Relaxed surfaces of ThB2C2 (P4/mbm)

Miller indices refer to the conventional cell with roughly a = 5.4 Å, c = 3.8 Å. A slab's termination, or an adsorbate's site, needn't be the most stable one. Unless it was free, the lattice is the bulk crystal's, which may come from another functional.

A (001) slab (8 B, 8 C and 4 Th atoms), relaxed in RPBE with the first 10 atoms held:
20
Lattice="5.4292 0 0 0 5.4292 0 0 0 21.3625" pbc="T T F"
Th 0 0 6.605
Th 2.715 2.715 6.605
B 3.457 0.742 8.474
C 1.839 0.876 8.474
C 4.554 1.839 8.474
B 0.742 1.972 8.474
B 4.687 3.457 8.474
C 0.876 3.59 8.474
C 3.59 4.554 8.474
B 1.972 4.687 8.474
Th 0 0 10.479
Th 2.715 2.715 10.479
C 1.843 0.871 12.176
C 4.558 1.843 12.176
C 0.871 3.586 12.176
C 3.586 4.558 12.176
B 3.463 0.748 12.298
B 0.748 1.967 12.298
B 4.681 3.463 12.298
B 1.967 4.681 12.298

A (001) slab with C added as an adsorbate (8 B, 9 C and 4 Th atoms), relaxed in RPBE with the first 10 atoms held:
21
Lattice="5.4292 0 0 0 5.4292 0 0 0 21.3625" pbc="T T F"
B 3.463 0.748 6.642
B 0.748 1.967 6.642
B 4.681 3.463 6.642
B 1.967 4.681 6.642
C 1.844 0.87 6.766
C 4.559 1.844 6.766
C 0.87 3.585 6.766
C 3.585 4.559 6.766
Th 0 0 8.474
Th 2.715 2.715 8.474
C 4.551 1.839 10.345
C 0.876 3.593 10.345
B 0.735 1.98 10.394
B 4.685 3.458 10.383
B 3.467 0.743 10.546
C 1.836 0.879 10.527
C 3.595 4.549 10.547
B 1.971 4.677 10.546
Th 0.044 0.123 12.464
Th 2.591 2.67 12.464
C 0.385 2.33 13.146
